Relaxed structures from a DFT study of interstitial H near the interface of Hf0.5Zr0.5O2/SiO2 on Si(001)

They can include metastable forms and reference structures, such as a clean host or a free molecule. Learned potentials proposed many of the starting structures, and made any amorphous part.

A periodic cell (H5Hf17O130Si122Zr16, charge +1), relaxed in r2SCAN:
290
Lattice="10.8885 0 0 0 10.8885 0 1.0861 -0.355 38.0228" pbc="T T T"
O 2.853 2.743 0.148
O 8.318 8.127 0.206
Si 4.033 3.868 0.281
Si 9.463 9.282 0.258
Si 1.591 1.743 0.41
Si 2.01 7.061 0.376
Si 4.109 9.402 0.413
Si 7.205 6.979 0.493
Si 7.514 1.812 0.564
Si 9.186 3.592 0.597
Si 0.245 8.162 1.537
Si 2.83 0.065 1.609
Si 5.677 2.795 1.647
Si 8.488 0.034 1.712
Si 3.034 5.476 1.72
Si 5.636 8.207 1.738
Si 0.103 2.777 1.849
Si 8.314 5.395 1.796
Si 4.274 1.392 2.97
Si 9.789 6.809 2.993
Si 1.532 9.545 2.994
Si 7.037 9.586 3.041
Si 1.563 4.171 3.066
Si 4.346 6.818 3.127
Si 9.786 1.31 3.192
Si 6.929 4.116 3.155
Si 5.631 0.041 4.379
Si 8.35 2.72 4.439
Si 2.931 2.752 4.371
Si 0.217 5.505 4.437
Si 2.914 8.204 4.383
Si 8.407 8.18 4.364
Si 0.26 -0.038 4.49
Si 5.649 5.481 4.532
Si 1.609 1.387 5.786
Si 6.981 1.376 5.781
Si 4.252 4.095 5.799
Si 9.733 4.109 5.772
Si 1.57 6.86 5.781
Si 7.061 6.851 5.802
Si 9.736 9.512 5.792
Si 4.287 9.558 5.761
Si 8.361 0.009 7.113
Si 0.214 2.745 7.126
Si 5.636 2.744 7.137
Si 2.912 5.486 7.133
Si 5.664 8.205 7.135
Si 2.953 0.033 7.16
Si 8.394 5.466 7.165
Si 0.207 8.174 7.162
Si 4.315 1.394 8.527
Si 9.716 1.378 8.47
Si 1.561 4.13 8.49
Si 6.997 4.098 8.499
Si 4.297 6.824 8.491
Si 9.744 6.827 8.541
Si 1.571 9.542 8.5
Si 7.026 9.559 8.507
Si 11.056 0 9.824
Si 8.343 2.717 9.85
Si 2.951 2.8 9.837
Si 5.692 0.036 9.874
Si 5.647 5.462 9.866
Si 11.1 5.46 9.886
Si 2.955 8.195 9.858
Si 8.367 8.196 9.888
Si 1.567 1.387 11.077
Si 9.68 4.098 11.189
Si 1.588 6.837 11.22
Si 6.987 6.83 11.233
Si 4.352 9.549 11.208
Si 7.025 1.371 11.293
Si 4.309 4.121 11.276
Si 9.704 9.572 11.269
Si 2.964 0.097 12.418
Si 11.055 2.668 12.423
Si 2.967 5.537 12.62
Si 8.341 5.465 12.58
Si 5.681 8.196 12.643
Si 11.122 8.217 12.563
Si 8.325 -0.015 12.721
Si 5.658 2.729 12.655
Si 1.55 4.011 13.709
Si 1.667 9.627 13.774
Si 9.814 1.345 13.949
Si 9.725 6.872 13.9
Si 4.278 1.316 13.952
Si 6.968 4.142 14.025
Si 4.255 6.941 14.069
Si 6.996 9.494 14.178
Si 11.035 5.305 14.982
Si 2.634 2.511 15.11
Si 0.564 0.186 15.217
Si 8.629 2.928 15.166
Si 3.279 8.788 15.25
Si 5.835 5.782 15.345
Si 5.095 10.413 15.273
Si 8.239 7.857 15.475
O 1.567 1.399 15.659
O 9.774 4.238 15.734
O 7.1 6.727 15.779
H 0.873 5.853 16.147
O 3.059 3.344 16.435
H 9.425 4.756 16.497
O 8.209 2.215 16.559
O 11.201 10.239 16.607
H 5.371 -0.035 16.671
O 2.497 8.654 16.714
O 5.099 5.438 16.754
O 8.927 8.084 16.955
Si 1.291 9.347 17.578
O 6.535 3.629 17.881
O 10.009 5.866 17.934
Si 2.616 3.369 17.995
Si 7.873 2.742 18.068
O 1.096 3.994 18.113
Si 5.328 4.679 18.16
Si 9.791 7.484 18.203
O 11.243 8.191 18.221
O 9.272 3.481 18.508
O 2.673 1.877 18.579
O 3.861 4.181 18.667
Si 10.548 4.505 18.719
O 1.958 10.243 18.74
O 7.42 1.551 19.017
O 5.939 5.61 19.325
Si 2.073 0.752 19.569
O 9.019 7.699 19.627
O 0.575 1.275 19.927
O 6.645 10.106 19.997
Si 7.523 0.565 20.295
O 10.756 4.838 20.255
O 9.124 0.278 20.418
Si 6.395 5.235 20.844
O 2.95 0.591 20.905
Si 10.376 1.039 21.08
O 7.849 4.58 21.066
Si 9.224 8.015 21.224
Hf 6.002 8.839 21.355
O 5.314 4.182 21.476
O 6.389 6.71 21.533
O 10.428 8.967 21.508
O 7.096 1.226 21.69
O 3.286 5.768 21.703
O 10.03 2.438 21.89
Zr 9.727 4.489 21.882
O 4.151 8.253 21.914
O 7.893 8.629 22.036
O 9.352 6.631 22.108
O 2.887 3.15 22.198
Si 3.919 4.377 22.241
O 1.56 7.678 22.19
O 10.984 0.285 22.379
Si 3.035 7.191 22.414
O 5.4 10.311 22.616
Hf 3.176 1.057 22.826
Zr 0.69 9.228 23.138
O 11.325 4.81 23.179
O 2.573 9.981 23.306
Zr 7.608 6.687 23.388
Hf 6.597 0.875 23.592
O 4.919 1.972 23.624
O 1.599 1.823 23.753
O 6.486 5.05 23.849
O 3.859 4.609 23.897
Hf 10.443 1.55 24
O 8.426 1.994 24.032
O 8.881 4.892 23.956
O 3.36 7.213 24.086
O 5.891 7.65 24.087
Hf 1.867 3.833 24.22
Zr 4.435 9.223 24.176
O 11.495 7.838 24.717
Zr 10.454 6.032 24.801
O 8.756 7.485 24.849
O 10.637 10.637 24.8
O 6.26 10.17 24.931
Hf 5.052 5.95 25.027
O 3.722 0.341 25.098
Zr 7.526 3.636 25.07
O 11.006 3.089 25.301
O 1.418 5.48 25.514
O 6.6 1.696 25.592
Zr 4.557 2.226 25.803
O 2.712 3.02 25.952
O 5.601 4.047 25.96
Hf 2.166 7.325 26.073
O 3.721 8.774 26.089
O 6.728 6.281 26.355
O 3.788 6.055 26.566
O 8.633 9.754 26.596
O 9.801 5.996 26.672
Zr 6.827 -0.251 26.826
O 1.467 0.792 26.917
Hf 8.315 7.593 26.858
O 1.275 9.124 26.933
Hf 10.536 10.445 26.852
O 8.011 3.755 26.97
Zr 3.028 10.478 26.976
O 9.94 1.477 27.11
Hf 0.93 2.729 27.213
O 4.729 0.869 27.402
O 6.527 8.786 27.628
Zr 6.505 4.929 27.946
O 1.899 6.872 28.107
O 9.965 7.923 28.119
O 7.299 1.135 28.25
O 10.4 3.926 28.271
O 2.252 3.755 28.393
Hf 8.888 2.509 28.467
O 4.913 3.632 28.461
Zr 3.359 5.467 28.561
O 8.028 6.181 28.612
Hf 9.96 5.861 28.842
O 5.219 6.391 28.923
O 10.613 10.337 28.939
O 2.776 9.707 28.955
Zr 11.717 8.514 29.065
Zr 5.619 1.878 29.276
O 0.908 1.866 29.428
O 7.298 3.471 29.474
Hf 5.781 8.322 29.469
O 5.42 10.46 29.716
O 3.735 1.495 29.958
O 11.081 6.926 30.21
Hf 2.351 2.948 30.287
O 9.255 1.881 30.359
O 2.918 5.082 30.454
O 7.386 8.192 30.464
Hf 3.619 10.356 30.597
Zr 10.886 0.489 30.678
O 9.544 4.684 30.808
O 4.418 8.464 30.973
O 0.905 9.363 30.985
O 5.835 2.522 31.327
Zr 7.916 3.255 31.496
O 1.975 0.867 31.683
O 1.04 3.685 31.722
Si 10.572 4.511 32.034
Si 7.712 8.413 32.03
O 3.485 3.354 32.165
O 7.076 4.965 32.159
Hf 11.164 7.864 32.236
O 2.396 7.214 32.343
O 9.174 7.857 32.3
O 9.879 0.12 32.395
O 7.464 9.965 32.386
Si 4.829 2.599 32.608
Zr 2.513 5.177 32.562
O 7.786 1.713 32.73
O 11.22 5.815 32.719
O 3.217 9.84 32.773
O 6.502 7.613 32.862
Si 8.396 0.254 33.022
O 4.282 1.111 32.992
Hf 4.061 7.958 33.041
Si 2.763 0.479 33.076
O 9.754 3.601 33.143
O 4.732 5.955 33.051
Si 6.38 5.959 33.191
O 5.438 3.331 33.934
O 11.205 8.725 34.021
O 1.935 0.783 34.395
O 2.429 5.219 34.525
O 8.237 0.067 34.643
O 7.192 5.844 34.602
Si 9.981 3.445 34.802
O 3.411 7.638 34.904
O 11.506 2.888 35.144
O 8.788 2.515 35.336
O 9.262 7.476 35.335
O 3.482 2.557 35.416
O 9.642 4.918 35.365
Si 1.955 1.964 35.518
Si 5.109 2.816 35.462
Si 2.442 6.481 35.538
Si 10.756 8.154 35.452
Si 7.803 1.255 35.647
O 6.193 1.591 35.621
Si 8.493 6.067 35.559
O 11.825 7.003 35.842
O 5.434 3.83 36.702
O 10.802 9.248 36.687
O 1.863 1.282 36.989
O 2.88 5.908 36.998
O 8.157 0.799 37.149
O 7.876 6.002 37.064
H 5.845 9.619 37.227
H 10.763 3.663 37.294
O 4.11 7.912 37.967

A periodic cell (H5Hf17O130Si122Zr16, charge +1), relaxed in r2SCAN:
290
Lattice="10.8885 0 0 0 10.8885 0 1.0861 -0.355 38.0228" pbc="T T T"
O 2.859 2.736 0.149
O 8.324 8.119 0.208
Si 4.037 3.862 0.281
Si 9.467 9.275 0.26
Si 1.596 1.737 0.409
Si 2.014 7.055 0.375
Si 4.114 9.395 0.416
Si 7.21 6.973 0.495
Si 7.519 1.806 0.563
Si 9.191 3.586 0.599
Si 0.251 8.155 1.539
Si 2.834 0.059 1.61
Si 5.682 2.789 1.649
Si 8.492 0.028 1.712
Si 3.038 5.469 1.72
Si 5.642 8.199 1.741
Si 0.108 2.77 1.85
Si 8.318 5.389 1.798
Si 4.28 1.384 2.972
Si 9.795 6.801 2.996
Si 1.539 9.537 2.996
Si 7.043 9.579 3.044
Si 1.569 4.163 3.068
Si 4.351 6.809 3.128
Si 9.792 1.301 3.192
Si 6.935 4.108 3.158
Si 5.638 0.033 4.381
Si 2.937 2.744 4.374
Si 8.357 2.711 4.44
Si 0.223 5.495 4.439
Si 2.921 8.195 4.385
Si 8.413 8.173 4.368
Si 5.654 5.472 4.535
Si 0.266 10.843 4.492
Si 1.616 1.378 5.789
Si 6.989 1.367 5.783
Si 4.258 4.085 5.804
Si 9.742 4.096 5.775
Si 7.067 6.842 5.805
Si 1.577 6.85 5.783
Si 4.294 9.548 5.763
Si 9.744 9.504 5.797
Si 8.371 0.003 7.117
Si 0.222 2.733 7.134
Si 5.644 2.733 7.14
Si 2.916 5.476 7.138
Si 5.67 8.197 7.139
Si 2.96 0.022 7.161
Si 8.401 5.454 7.164
Si 0.216 8.164 7.165
Si 4.322 1.383 8.529
Si 9.726 1.366 8.482
Si 1.568 4.119 8.498
Si 7.008 4.086 8.5
Si 4.301 6.814 8.495
Si 9.753 6.811 8.539
Si 1.58 9.534 8.504
Si 7.036 9.553 8.508
Si 11.068 -0.014 9.837
Si 2.96 2.786 9.843
Si 5.703 0.029 9.877
Si 8.355 2.712 9.859
Si 5.653 5.446 9.863
Si 11.103 5.447 9.893
Si 2.96 8.183 9.865
Si 8.379 8.183 9.88
Si 1.571 1.385 11.089
Si 9.693 4.084 11.209
Si 1.589 6.825 11.227
Si 6.997 6.819 11.219
Si 4.359 9.544 11.21
Si 7.035 1.365 11.298
Si 4.322 4.108 11.279
Si 9.716 9.542 11.273
Si 2.977 0.091 12.421
Si 11.07 2.658 12.451
Si 2.96 5.507 12.612
Si 8.336 5.467 12.581
Si 5.694 8.176 12.635
Si 11.123 8.188 12.591
Si 8.349 -0.027 12.704
Si 5.675 2.729 12.67
Si 1.536 4.037 13.739
Si 1.681 9.614 13.771
Si 9.758 6.795 13.935
Si 4.288 1.313 13.958
Si 9.8 1.327 13.951
Si 7.038 4.103 14.044
Si 4.238 6.938 14.046
Si 7 9.502 14.156
Si 2.634 2.517 15.099
Si 10.952 5.175 15.112
Si 0.57 0.187 15.195
Si 8.746 2.953 15.234
Si 5.761 5.684 15.278
Si 3.286 8.786 15.257
Si 5.106 10.407 15.278
Si 8.338 7.935 15.434
O 1.578 1.393 15.647
O 9.847 4.088 15.714
O 7.047 6.785 15.908
H 0.846 5.828 16.183
O 3.069 3.342 16.431
O 8.185 2.174 16.553
O 11.201 10.24 16.586
H 5.401 -0.058 16.677
O 2.502 8.659 16.718
O 5.132 5.451 16.758
H 6.95 6.822 16.875
O 8.885 8.101 16.976
Si 1.296 9.373 17.57
O 6.463 3.561 17.86
Si 7.846 2.722 18.044
Si 2.573 3.387 17.979
O 10.003 5.925 17.978
O 1.05 3.989 18.064
Si 5.301 4.64 18.161
Si 9.797 7.513 18.228
O 11.232 8.243 18.23
O 9.206 3.494 18.519
O 2.661 1.909 18.591
O 3.811 4.227 18.654
Si 10.49 4.511 18.656
O 1.973 10.274 18.721
O 7.401 1.539 19.015
O 5.965 5.591 19.287
Si 2.067 0.773 19.569
O 8.99 7.763 19.628
O 11.449 1.273 19.923
O 6.634 10.1 20.007
O 10.743 4.792 20.211
Si 7.511 0.566 20.296
O 9.112 0.28 20.426
Si 6.397 5.244 20.829
O 2.942 0.603 20.904
Si 10.366 1.044 21.08
O 7.845 4.592 21.073
Si 9.212 8.042 21.229
O 5.3 4.201 21.446
Hf 5.992 8.852 21.38
O 6.385 6.725 21.499
O 10.422 8.982 21.514
O 7.084 1.225 21.693
O 3.273 5.78 21.696
Zr 9.743 4.499 21.849
O 10.022 2.441 21.896
O 4.136 8.264 21.9
O 9.348 6.641 22.086
O 7.886 8.642 22.058
O 2.887 3.158 22.192
Si 3.912 4.39 22.229
O 1.547 7.687 22.193
O 10.982 0.294 22.378
Si 3.023 7.203 22.41
O 5.365 10.337 22.623
Hf 3.18 1.063 22.824
Zr 0.683 9.241 23.145
O 11.325 4.817 23.168
O 2.567 9.991 23.312
Zr 7.61 6.688 23.374
Hf 6.588 0.883 23.598
O 4.915 1.989 23.632
O 1.6 1.83 23.749
O 6.479 5.058 23.834
O 3.856 4.625 23.884
Hf 10.439 1.563 23.993
O 8.42 1.999 24.033
O 8.878 4.901 23.952
O 3.354 7.226 24.082
O 5.885 7.66 24.058
Hf 1.867 3.839 24.21
Zr 4.424 9.235 24.184
O 11.488 7.846 24.72
Zr 10.45 6.034 24.795
O 8.75 7.487 24.839
O 10.635 10.649 24.798
O 6.261 10.172 24.928
Hf 5.049 5.961 25.015
O 3.725 0.347 25.105
Zr 7.525 3.646 25.058
O 11.004 3.101 25.294
O 1.416 5.487 25.506
O 6.596 1.701 25.596
Zr 4.556 2.236 25.813
O 2.71 3.03 25.946
O 5.6 4.058 25.948
Hf 2.161 7.331 26.07
O 3.719 8.778 26.095
O 6.723 6.292 26.343
O 3.786 6.059 26.557
O 8.633 9.759 26.591
O 9.799 6.003 26.667
Zr 6.828 -0.246 26.824
Hf 8.314 7.599 26.849
Hf 10.535 10.454 26.848
O 1.467 0.801 26.916
O 1.272 9.131 26.932
O 8.008 3.761 26.961
Zr 3.026 10.484 26.98
O 9.94 1.486 27.107
Hf 0.927 2.738 27.206
O 4.729 0.871 27.406
O 6.528 8.791 27.626
Zr 6.501 4.934 27.932
O 1.896 6.876 28.104
O 9.961 7.927 28.118
O 7.3 1.138 28.249
O 10.398 3.934 28.267
O 4.913 3.628 28.44
O 2.25 3.758 28.389
Hf 8.885 2.517 28.462
Zr 3.355 5.472 28.553
O 8.023 6.186 28.602
Hf 9.955 5.868 28.839
O 5.216 6.393 28.916
O 10.609 10.343 28.936
O 2.772 9.712 28.958
Zr 11.713 8.52 29.064
Zr 5.62 1.882 29.272
O 0.905 1.872 29.427
O 7.294 3.478 29.469
Hf 5.782 8.322 29.466
O 5.422 10.462 29.715
O 3.735 1.499 29.956
O 11.078 6.93 30.208
Hf 2.35 2.951 30.283
O 9.252 1.888 30.354
O 2.923 5.083 30.449
O 7.385 8.191 30.464
Hf 3.622 10.359 30.597
Zr 10.884 0.494 30.674
O 9.541 4.689 30.806
O 4.419 8.466 30.971
O 0.898 9.367 30.984
O 5.833 2.529 31.324
Zr 7.913 3.26 31.491
O 1.974 0.87 31.681
O 1.039 3.691 31.717
Si 10.57 4.515 32.031
Si 7.71 8.416 32.029
O 3.483 3.357 32.165
O 7.077 4.97 32.159
Hf 11.162 7.868 32.234
O 2.396 7.218 32.34
O 9.172 7.862 32.3
O 9.877 0.126 32.392
O 7.462 9.97 32.381
Si 4.828 2.603 32.607
Zr 2.511 5.18 32.557
O 7.783 1.718 32.728
O 11.219 5.819 32.717
O 3.218 9.842 32.771
O 6.502 7.617 32.864
Si 8.394 0.258 33.018
O 4.282 1.114 32.989
O 4.733 5.958 33.049
Hf 4.06 7.96 33.039
Si 2.763 0.482 33.074
O 9.756 3.602 33.141
Si 6.38 5.963 33.192
O 5.438 3.332 33.934
O 11.205 8.726 34.022
O 1.937 0.784 34.395
O 2.43 5.22 34.521
O 8.236 0.07 34.639
O 7.192 5.846 34.603
Si 9.982 3.446 34.8
O 3.412 7.639 34.903
O 11.507 2.888 35.145
O 8.79 2.516 35.336
O 9.263 7.476 35.337
O 3.483 2.558 35.418
O 9.643 4.918 35.364
Si 1.956 1.964 35.518
Si 5.11 2.817 35.461
Si 2.444 6.48 35.536
Si 10.758 8.152 35.453
Si 7.805 1.256 35.646
O 6.194 1.591 35.621
Si 8.494 6.067 35.56
O 11.826 7.001 35.842
O 5.437 3.829 36.703
O 10.805 9.245 36.689
O 1.866 1.28 36.989
O 2.883 5.906 36.996
O 8.159 0.798 37.147
O 7.879 5.998 37.065
H 5.853 9.613 37.231
H 10.768 3.659 37.296
O 4.117 7.905 37.969

A periodic cell (H5Hf17O130Si122Zr16, net moment 1 μB), relaxed in r2SCAN:
290
Lattice="10.8885 0 0 0 10.8885 0 1.0861 -0.355 38.0228" pbc="T T T"
O 2.858 2.747 0.151
O 8.323 8.129 0.208
Si 4.038 3.872 0.295
Si 9.467 9.285 0.271
Si 1.597 1.748 0.426
Si 2.013 7.067 0.39
Si 4.112 9.407 0.431
Si 7.209 6.984 0.508
Si 7.517 1.816 0.58
Si 9.19 3.596 0.614
Si 2.834 0.071 1.627
Si 0.249 8.166 1.554
Si 8.492 0.038 1.726
Si 5.681 2.8 1.664
Si 3.037 5.481 1.733
Si 8.318 5.401 1.812
Si 5.641 8.212 1.754
Si 0.109 2.782 1.864
Si 4.279 1.398 2.99
Si 9.793 6.813 3.013
Si 1.537 9.55 3.013
Si 1.568 4.176 3.083
Si 4.35 6.823 3.143
Si 7.042 9.592 3.059
Si 9.791 1.313 3.207
Si 6.934 4.121 3.174
Si 5.637 0.046 4.4
Si 2.936 2.759 4.392
Si 2.92 8.209 4.403
Si 8.411 8.187 4.385
Si 0.264 -0.032 4.509
Si 8.357 2.724 4.457
Si 0.224 5.509 4.457
Si 5.653 5.487 4.55
Si 1.614 1.393 5.806
Si 6.989 1.382 5.802
Si 4.258 4.102 5.82
Si 9.741 4.11 5.793
Si 1.576 6.865 5.803
Si 7.064 6.858 5.822
Si 9.742 9.518 5.814
Si 4.293 9.563 5.783
Si 8.369 0.016 7.137
Si 2.959 0.041 7.18
Si 0.222 2.748 7.154
Si 5.645 2.753 7.158
Si 2.918 5.492 7.158
Si 8.399 5.471 7.18
Si 0.211 8.179 7.184
Si 5.669 8.211 7.161
Si 4.323 1.405 8.547
Si 9.723 1.381 8.502
Si 1.568 4.137 8.518
Si 7.008 4.106 8.52
Si 4.303 6.829 8.52
Si 1.576 9.55 8.519
Si 7.035 9.566 8.531
Si 9.747 6.827 8.56
Si 11.064 -0.002 9.855
Si 5.702 0.052 9.894
Si 8.354 2.732 9.878
Si 2.967 2.811 9.866
Si 5.663 5.468 9.893
Si 11.099 5.464 9.911
Si 2.955 8.203 9.88
Si 8.373 8.193 9.91
Si 1.573 1.401 11.096
Si 9.692 4.099 11.231
Si 1.583 6.845 11.241
Si 4.362 9.559 11.219
Si 7.038 1.385 11.318
Si 4.331 4.135 11.31
Si 6.994 6.836 11.271
Si 9.714 9.553 11.297
Si 2.978 0.109 12.424
Si 11.076 2.672 12.459
Si 2.968 5.548 12.621
Si 8.375 5.493 12.623
Si 11.115 8.194 12.619
Si 8.336 -0.018 12.717
Si 5.685 2.741 12.703
Si 5.679 8.214 12.662
Si 1.549 4.065 13.724
Si 1.675 9.639 13.77
Si 9.812 1.32 13.941
Si 4.282 1.329 13.967
Si 9.745 6.839 13.995
Si 7.022 4.196 14.082
Si 4.208 6.985 14.063
Si 7.005 9.52 14.178
Si 2.627 2.538 15.091
Si 10.975 5.195 15.103
Si 0.569 0.201 15.188
Si 8.789 2.96 15.213
Si 3.27 8.82 15.248
Si 5.786 5.846 15.318
Si 5.098 10.426 15.278
Si 8.22 7.885 15.488
O 1.567 1.417 15.639
H 7.529 4.367 15.603
O 9.927 4.048 15.702
O 6.987 6.859 15.775
H 0.881 5.819 16.184
O 3.062 3.348 16.431
O 8.182 2.192 16.524
O 11.199 10.268 16.59
H 5.379 -0.025 16.676
O 5.104 5.421 16.735
O 2.485 8.666 16.714
O 8.887 8.125 16.978
Si 1.28 9.379 17.562
O 6.455 3.548 17.908
Si 7.851 2.732 18.02
Si 2.585 3.4 17.976
O 10.021 5.936 17.978
O 1.06 3.994 18.082
Si 5.305 4.663 18.139
Si 9.775 7.525 18.208
O 11.214 8.264 18.244
O 9.211 3.5 18.507
O 2.664 1.917 18.592
Si 10.492 4.52 18.639
O 3.818 4.231 18.659
O 1.965 10.274 18.723
O 7.456 1.522 18.99
O 5.944 5.587 19.308
Si 2.063 0.777 19.551
O 8.999 7.75 19.643
O 11.447 1.282 19.921
O 6.646 10.107 20.006
O 10.728 4.783 20.21
Si 7.522 0.574 20.284
O 9.115 0.269 20.471
Si 6.381 5.228 20.828
O 2.933 0.608 20.898
Si 10.379 1.043 21.085
O 7.834 4.589 21.102
Si 9.209 8.027 21.234
Hf 5.998 8.831 21.341
O 5.297 4.182 21.471
O 6.365 6.703 21.524
O 10.4 8.982 21.558
O 7.07 1.245 21.674
O 3.273 5.775 21.711
Zr 9.739 4.496 21.836
O 10.03 2.433 21.915
O 4.146 8.259 21.939
O 9.352 6.633 22.108
O 7.871 8.617 22.056
O 2.865 3.161 22.201
Si 3.906 4.381 22.237
O 1.551 7.689 22.199
O 11.024 0.301 22.378
Si 3.024 7.197 22.423
O 5.404 10.303 22.611
Hf 3.156 1.062 22.809
O 11.316 4.816 23.178
Zr 0.687 9.241 23.151
O 2.578 9.989 23.314
Zr 7.597 6.664 23.37
Hf 6.587 0.878 23.571
O 4.902 1.965 23.616
O 1.601 1.832 23.773
O 3.853 4.607 23.898
O 6.471 5.036 23.86
Hf 10.439 1.564 23.988
O 8.418 1.987 24.037
O 8.87 4.891 23.969
O 3.346 7.211 24.096
O 5.882 7.635 24.095
Hf 1.858 3.841 24.218
Zr 4.437 9.219 24.171
O 11.482 7.846 24.727
Zr 10.44 6.035 24.791
O 8.735 7.477 24.844
O 10.63 10.649 24.8
O 6.257 10.171 24.926
Hf 5.043 5.947 25.033
O 3.72 0.34 25.116
Zr 7.524 3.635 25.07
O 10.996 3.095 25.305
O 1.404 5.486 25.515
O 6.586 1.697 25.585
Zr 4.545 2.226 25.791
O 2.704 3.031 25.96
O 5.594 4.046 25.978
Hf 2.156 7.329 26.073
O 3.714 8.774 26.091
O 6.714 6.287 26.369
O 3.776 6.053 26.572
O 8.631 9.758 26.592
O 9.792 6.004 26.672
Zr 6.829 -0.241 26.813
Hf 8.308 7.594 26.849
Hf 10.534 10.452 26.848
O 1.464 0.798 26.926
O 1.271 9.131 26.938
O 8.002 3.757 26.976
Zr 3.029 10.482 26.975
O 9.937 1.481 27.118
Hf 0.926 2.736 27.21
O 4.721 0.887 27.41
O 6.52 8.802 27.631
Zr 6.498 4.934 27.95
O 1.888 6.876 28.112
O 9.959 7.929 28.119
O 7.291 1.142 28.249
O 10.395 3.932 28.274
O 2.242 3.764 28.4
Hf 8.882 2.515 28.469
O 4.903 3.653 28.491
Zr 3.354 5.476 28.566
O 8.024 6.183 28.617
Hf 9.956 5.869 28.838
O 5.212 6.407 28.929
O 10.608 10.343 28.942
O 2.774 9.707 28.962
Zr 11.711 8.521 29.067
Zr 5.612 1.884 29.277
O 0.904 1.873 29.44
O 7.294 3.474 29.482
Hf 5.777 8.334 29.469
O 5.414 10.471 29.727
O 3.729 1.501 29.966
O 11.072 6.934 30.214
Hf 2.348 2.957 30.29
O 9.249 1.883 30.363
O 2.909 5.093 30.462
O 7.382 8.203 30.468
Hf 3.612 10.362 30.604
Zr 10.882 0.494 30.679
O 9.542 4.684 30.816
O 4.418 8.473 30.982
O 0.903 9.368 30.989
O 5.834 2.523 31.336
Zr 7.913 3.258 31.499
O 1.972 0.869 31.693
O 1.04 3.688 31.733
Si 10.57 4.514 32.042
Si 7.709 8.42 32.034
O 3.487 3.363 32.17
O 7.076 4.969 32.168
Hf 11.162 7.869 32.239
O 2.395 7.22 32.349
O 9.171 7.864 32.302
O 9.877 0.125 32.402
O 7.463 9.971 32.395
Si 4.828 2.604 32.617
Zr 2.51 5.182 32.569
O 7.787 1.719 32.739
O 11.219 5.82 32.723
O 3.216 9.845 32.784
O 6.503 7.618 32.868
Si 8.397 0.26 33.031
O 4.278 1.118 33.001
Hf 4.06 7.963 33.046
Si 2.76 0.484 33.086
O 4.734 5.961 33.058
O 9.756 3.605 33.154
Si 6.381 5.965 33.2
O 5.437 3.335 33.943
O 11.201 8.729 34.027
O 1.935 0.787 34.407
O 2.433 5.226 34.532
O 7.193 5.851 34.61
O 8.238 0.074 34.652
Si 9.983 3.45 34.814
O 3.413 7.645 34.909
O 11.508 2.892 35.154
O 8.789 2.52 35.344
O 9.263 7.481 35.341
O 3.483 2.562 35.424
O 9.642 4.924 35.374
Si 1.957 1.967 35.532
Si 5.11 2.821 35.473
Si 2.445 6.487 35.548
Si 10.757 8.159 35.461
O 6.194 1.595 35.628
Si 8.493 6.073 35.572
Si 7.805 1.26 35.66
O 11.825 7.006 35.843
O 5.438 3.834 36.711
O 10.806 9.25 36.695
O 1.867 1.285 37.001
O 2.883 5.918 37.007
O 7.877 6.008 37.075
O 8.16 0.806 37.16
H 5.847 9.624 37.244
H 10.763 3.664 37.307
O 4.114 7.917 37.977
